Relaxed structures from a DFT study of interstitial Ti in SiC (P63mc); 4H polytype

They can include metastable forms, forms that only their symmetry keeps from distorting, and reference structures, such as a clean host or a free molecule. Many lattices were held, and may come from another functional. Learned potentials proposed many of the starting structures, and made any amorphous part.

A supercell with the defect (80 C, 80 Si and 1 Ti atoms, charge +1, net moment 3 μB), relaxed in HSE06:
161
Lattice="-6.1558 10.6622 0 7.6948 -2.6655 -10.0772 -12.3116 -5.3311 0" pbc="T T T"
Si -3.076 -5.291 -10.067
Si 0.002 -5.318 -10.076
Si -6.118 -0.019 -10.065
Si -3.066 -0.004 -10.076
Si -4.604 2.662 -10.075
Si -0.041 5.307 -10.07
Si 7.643 -2.636 -10.04
Si -7.64 2.697 -10.037
Si 3.079 5.27 -10.04
C -6.155 -5.328 -8.19
C -3.078 -5.322 -8.185
C -7.692 -2.665 -8.189
C -4.618 -2.663 -8.19
C -1.539 -2.662 -8.185
C 1.538 -2.663 -8.186
C 4.615 -2.667 -8.188
C -9.229 0 -8.182
C -6.144 -0.004 -8.18
C -3.074 -0.001 -8.186
C 0.003 0.001 -8.186
C 3.078 0.001 -8.188
C -10.771 2.668 -8.182
C -7.689 2.669 -8.177
C -4.614 2.664 -8.187
C -1.541 2.663 -8.187
C 1.537 2.666 -8.188
C -6.157 5.335 -8.187
C -3.083 5.329 -8.187
C -0.014 5.323 -8.19
Si -4.618 -6.211 -7.558
Si -6.156 -3.553 -7.559
Si 0 -3.552 -7.559
Si -3.085 -3.55 -7.563
Si -7.685 -0.893 -7.555
Si -4.61 -0.892 -7.551
Si -1.537 -0.885 -7.559
Si 1.539 -0.888 -7.558
Si 4.616 -0.887 -7.564
Si -9.23 1.779 -7.567
Si -6.146 1.772 -7.553
Si -3.078 1.774 -7.555
Si -0.004 1.775 -7.56
Si 3.079 1.777 -7.564
Si -4.62 4.441 -7.557
Si -1.549 4.437 -7.555
Si 1.531 4.445 -7.57
Si -7.695 4.454 -7.555
Si -3.083 7.105 -7.561
Si -0.004 7.099 -7.571
C -7.696 -6.221 -5.664
C -9.236 -3.553 -5.664
C -6.163 -3.556 -5.664
C -3.098 -3.562 -5.678
C -10.77 -0.87 -5.686
C -7.694 -0.888 -5.663
C -4.617 -0.891 -5.658
C -1.541 -0.889 -5.658
C 1.538 -0.888 -5.656
C -12.297 1.77 -5.686
C -9.227 1.781 -5.674
C -6.154 1.777 -5.661
C -3.079 1.775 -5.659
C -0.001 1.779 -5.66
C -10.777 4.44 -5.666
C -7.697 4.445 -5.662
C -4.619 4.443 -5.661
C -1.542 4.441 -5.661
C -6.159 7.109 -5.659
C -3.079 7.107 -5.661
Si -1.566 -2.679 -5.085
Si -10.764 2.664 -5.05
Si 1.54 2.694 -5.089
Si 0.001 5.332 -5.052
Si -1.516 7.984 -5.089
Si -6.155 -5.331 -5.042
Si -7.695 -2.662 -5.042
Si -4.627 -2.667 -5.043
Si -9.228 0.01 -5.05
Si -6.154 0.001 -5.038
Si -3.081 0.001 -5.037
Si 0.001 0 -5.04
Si 3.076 0 -5.044
Si -7.69 2.668 -5.042
Si -4.616 2.666 -5.038
Si -1.542 2.667 -5.039
Si -9.24 5.327 -5.045
Si -6.157 5.33 -5.039
Si -3.079 5.328 -5.04
Si -4.618 7.999 -5.041
C -7.7 -2.661 -3.15
C -4.641 -2.672 -3.153
C -10.769 -2.553 -3.208
C -12.302 0.004 -3.161
C -9.223 0.02 -3.159
C -13.751 2.612 -3.208
C -10.753 2.659 -3.16
C -7.686 2.669 -3.153
C -12.311 5.327 -3.151
C -9.248 5.314 -3.155
C -7.797 7.937 -3.203
C -9.228 -5.327 -3.131
C -6.156 0.002 -3.149
C -3.083 -0.003 -3.146
C -0.005 0.002 -3.128
C -4.615 2.666 -3.149
C -1.538 2.668 -3.148
C -6.159 5.329 -3.148
C -3.075 5.33 -3.149
C -4.617 7.991 -3.129
Si -10.77 -4.231 -2.601
Si -15.204 3.451 -2.603
Si -6.342 8.777 -2.597
Si -7.68 -4.433 -2.511
Si -6.164 -1.772 -2.519
Si -3.126 -1.778 -2.52
Si -12.327 -1.748 -2.521
Si -9.211 -1.736 -2.522
Si -13.831 0.86 -2.522
Si -10.764 0.891 -2.522
Si -7.686 0.9 -2.521
Si -4.62 0.891 -2.518
Si -1.553 0.895 -2.509
Si -9.225 3.544 -2.521
Si -12.264 3.553 -2.521
Si -6.152 3.551 -2.519
Si -3.079 3.552 -2.518
Si -10.775 6.216 -2.518
Si -7.718 6.178 -2.521
Si -4.616 6.204 -2.511
Ti -16.927 4.441 -1.614
C -10.77 -4.349 -0.621
C -12.313 -1.766 -0.628
C -9.228 -1.76 -0.627
C -6.159 -1.771 -0.623
C -13.841 0.883 -0.629
C -10.768 0.89 -0.625
C -7.691 0.894 -0.624
C -4.621 0.89 -0.623
C -1.56 0.9 -0.62
C -15.306 3.51 -0.619
C -9.228 3.549 -0.625
C -12.292 3.551 -0.627
C -6.154 3.55 -0.624
C -3.078 3.554 -0.624
C -13.827 6.233 -0.621
C -10.769 6.218 -0.623
C -7.705 6.205 -0.628
C -4.616 6.196 -0.62
C -6.239 8.837 -0.617
C -9.252 8.881 -0.627
Si -13.854 -2.656 -0.001
Si -15.382 -0.008 -0.001
Si -12.307 0.003 -0.001
Si -9.228 0.011 0
Si -6.158 0.003 -0.001
Si -3.093 -0.003 -0.001
Si -7.691 2.664 0
Si -4.617 2.665 -0.002
Si -9.239 5.32 0
Si -6.165 5.32 -0.001
Si -10.785 7.993 0

A supercell with the defect (80 C, 80 Si and 1 Ti atoms, charge +1, net moment 1 μB), relaxed in HSE06:
161
Lattice="-6.1558 10.6622 0 7.6948 -2.6655 -10.0772 -12.3116 -5.3311 0" pbc="T T T"
Si -3.077 -5.298 -10.061
Si -4.611 -2.662 -10.076
Si -6.125 -0.017 -10.058
Si -7.64 2.694 -10.052
Si -0.028 5.314 -10.064
Si 7.626 -2.615 -10.033
Si 3.091 5.247 -10.036
C -6.155 -5.328 -8.188
C -3.08 -5.322 -8.18
C -7.692 -2.666 -8.188
C -4.616 -2.662 -8.187
C -1.539 -2.663 -8.186
C 1.538 -2.665 -8.187
C 4.616 -2.667 -8.189
C -9.228 -0.006 -8.176
C -6.145 -0.006 -8.176
C -3.075 0 -8.187
C 0.002 0.001 -8.187
C 3.078 0 -8.188
C -10.776 2.672 -8.175
C -7.691 2.667 -8.181
C -4.616 2.664 -8.188
C -1.54 2.664 -8.188
C 1.538 2.666 -8.189
C -6.157 5.332 -8.189
C -3.081 5.329 -8.188
C -0.008 5.326 -8.185
Si -4.619 -6.207 -7.551
Si -6.155 -3.552 -7.557
Si -0.001 -3.554 -7.563
Si -3.084 -3.55 -7.561
Si -4.61 -0.892 -7.551
Si -1.539 -0.886 -7.561
Si 1.538 -0.889 -7.56
Si 4.616 -0.886 -7.563
Si -9.23 1.779 -7.562
Si -6.149 1.772 -7.554
Si -3.078 1.775 -7.557
Si -0.003 1.777 -7.563
Si 3.08 1.776 -7.563
Si -4.619 4.441 -7.559
Si -1.546 4.438 -7.555
Si 1.534 4.443 -7.564
Si -7.697 4.45 -7.556
Si -3.082 7.105 -7.563
Si -0.004 7.102 -7.564
Si -7.683 -0.895 -7.55
C -7.696 -6.221 -5.663
C -9.236 -3.553 -5.663
C -6.161 -3.556 -5.662
C -3.095 -3.561 -5.673
C -10.77 -0.873 -5.679
C -7.693 -0.889 -5.659
C -4.617 -0.891 -5.658
C -1.542 -0.889 -5.662
C 1.535 -0.89 -5.659
C -12.298 1.771 -5.679
C -9.228 1.781 -5.67
C -6.154 1.777 -5.661
C -3.078 1.776 -5.661
C 0 1.781 -5.664
C -10.776 4.442 -5.661
C -7.696 4.444 -5.662
C -4.618 4.442 -5.662
C -1.54 4.442 -5.662
C -6.16 7.106 -5.664
C -3.076 7.106 -5.665
Si -1.561 -2.677 -5.082
Si -0.003 0.003 -5.051
Si 1.54 2.691 -5.084
Si -4.617 7.994 -5.051
Si -1.517 7.985 -5.084
Si -6.155 -5.33 -5.04
Si -7.694 -2.663 -5.04
Si -4.625 -2.666 -5.041
Si -9.227 0.008 -5.046
Si -6.153 0.002 -5.037
Si -3.081 0.002 -5.039
Si 3.074 -0.001 -5.045
Si -10.764 2.665 -5.047
Si -7.689 2.668 -5.042
Si -4.615 2.666 -5.039
Si -1.542 2.669 -5.039
Si -9.237 5.328 -5.042
Si -6.156 5.328 -5.041
Si -3.077 5.327 -5.04
Si 0.002 5.332 -5.048
C -4.634 -2.67 -3.151
C -10.766 -2.556 -3.197
C -12.301 0.005 -3.158
C -9.222 0.02 -3.156
C -13.751 2.614 -3.198
C -10.752 2.661 -3.157
C -7.685 2.669 -3.152
C -9.243 5.318 -3.153
C -3.07 5.326 -3.15
C -7.78 7.946 -3.192
C -9.232 -5.332 -3.136
C -7.698 -2.663 -3.149
C -6.155 0.001 -3.148
C -3.082 0 -3.147
C -0.016 0.021 -3.146
C -4.614 2.666 -3.149
C -1.539 2.673 -3.149
C -12.31 5.328 -3.15
C -6.155 5.328 -3.149
C -4.604 7.974 -3.146
Si -10.795 -4.237 -2.605
Si -15.217 3.432 -2.604
Si -6.311 8.798 -2.628
Si -7.684 -4.437 -2.515
Si -6.161 -1.773 -2.518
Si -3.118 -1.773 -2.518
Si -12.327 -1.747 -2.517
Si -9.209 -1.737 -2.519
Si -13.831 0.858 -2.518
Si -10.762 0.892 -2.519
Si -7.686 0.9 -2.52
Si -4.62 0.892 -2.519
Si -1.552 0.903 -2.515
Si -9.223 3.547 -2.52
Si -12.263 3.556 -2.519
Si -6.15 3.551 -2.52
Si -3.078 3.553 -2.519
Si -10.773 6.217 -2.518
Si -7.71 6.183 -2.519
Si -4.609 6.2 -2.516
Ti -16.936 4.439 -1.645
C -10.776 -4.367 -0.59
C -12.312 -1.764 -0.625
C -9.231 -1.764 -0.626
C -6.157 -1.773 -0.623
C -13.839 0.881 -0.625
C -10.767 0.89 -0.624
C -7.692 0.892 -0.624
C -4.622 0.89 -0.623
C -1.565 0.904 -0.625
C -15.321 3.512 -0.59
C -12.296 3.55 -0.626
C -6.155 3.549 -0.624
C -9.227 3.552 -0.624
C -3.078 3.553 -0.623
C -13.83 6.231 -0.628
C -10.769 6.218 -0.624
C -7.699 6.213 -0.626
C -4.615 6.189 -0.626
C -9.243 8.883 -0.625
C -6.199 8.86 -0.581
Si -13.853 -2.652 0
Si -7.694 -2.656 0
Si -15.378 -0.01 0
Si -9.23 0.009 0
Si -6.159 0.002 -0.002
Si -3.095 -0.002 -0.001
Si -10.762 2.662 0.001
Si -7.692 2.664 -0.001
Si -4.617 2.664 -0.001
Si -12.302 5.326 0.001
Si -9.238 5.324 0
Si -6.163 5.317 -0.001
Si -10.782 7.993 0
